Relaxed point defects in YRu4Sn6 (I-42m)

Each is one defect in a periodic cell, named by the atoms that it adds and removes. Nearby atoms may have rearranged, and its site needn't be the most stable one. Unless it was free, the lattice is the bulk crystal's, which may come from another functional.

One Y vacancy (Ru20Sn30Y4), relaxed in r2SCAN:
54
Lattice="0 0 9.8016 -10.2994 -3.4331 -4.9008 3.4331 -10.2994 4.9008" pbc="T T T"
Sn -9.124 -4.6 -2.173
Sn -4.665 -2.229 -2.019
Ru -4.596 -4.604 -0.752
Sn -6.877 -10.411 0
Y -6.856 -6.951 -0.008
Sn -3.433 -6.866 0.021
Sn -6.894 -3.449 0.009
Ru -4.66 -2.204 0.743
Ru -4.685 -9.067 0.761
Ru -2.181 -4.666 0.761
Ru -9.17 -4.567 0.806
Sn -4.631 -11.483 2.027
Sn -2.26 -9.126 2.003
Sn -4.607 -4.607 2.003
Sn -2.235 -2.25 2.027
Sn -5.693 -8.04 2.897
Sn -8.049 -5.668 2.874
Sn -1.174 -5.693 2.897
Ru -5.732 -12.603 4.094
Ru -1.233 -8.119 4.14
Ru -5.634 -5.614 4.14
Ru -1.134 -1.129 4.094
Ru -8.095 -8.093 4.158
Ru 1.229 -5.639 4.158
Sn -6.85 -10.327 4.892
Y -3.348 -10.289 4.909
Sn 0.112 -10.31 4.901
Sn -3.433 -6.866 4.879
Sn -6.978 -3.422 4.901
Y -3.518 -3.443 4.909
Sn -0.016 -3.405 4.892
Ru -5.695 -8.029 5.652
Ru 1.091 -7.977 5.676
Ru -7.957 -5.756 5.676
Ru -1.171 -5.703 5.652
Sn -8.07 -8.098 6.92
Sn -1.24 -8.083 6.938
Sn -5.626 -5.649 6.938
Sn 1.204 -5.634 6.92
Sn -5.7 -12.557 7.074
Sn -1.167 -1.175 7.074
Sn 2.258 -9.133 7.628
Sn -2.201 -11.503 7.782
Sn -4.65 -9.059 7.765
Sn -2.216 -4.674 7.765
Ru -4.544 -11.39 9.027
Ru -2.27 -9.128 9.05
Ru -2.322 -2.343 9.027
Sn 0.028 -10.284 9.811
Y -0.01 -6.781 9.793
Sn 0.011 -3.322 9.801
Ru -2.206 -11.528 10.544
Ru 2.304 -9.165 10.608
Sn 1.183 -8.065 12.676
